Relaxed crystal structures

NaSm2IrO6 (P21/c), relaxed in r2SCAN:
{"group": "P2_1/c", "cell": {"a": 5.452, "b": 5.863, "c": 9.434, "beta": 123.1}, "sites": [["Na", "2a", 0, 0, 0], ["Sm", "4e", 0.2224, 0.0752, 0.7433], ["Ir", "2d", 0.5, 0, 0.5], ["O", "4e", 0.1449, 0.1742, 0.4448], ["O", "4e", 0.2751, 0.7201, 0.4327], ["O", "4e", 0.3874, 0.0515, 0.2634]]}
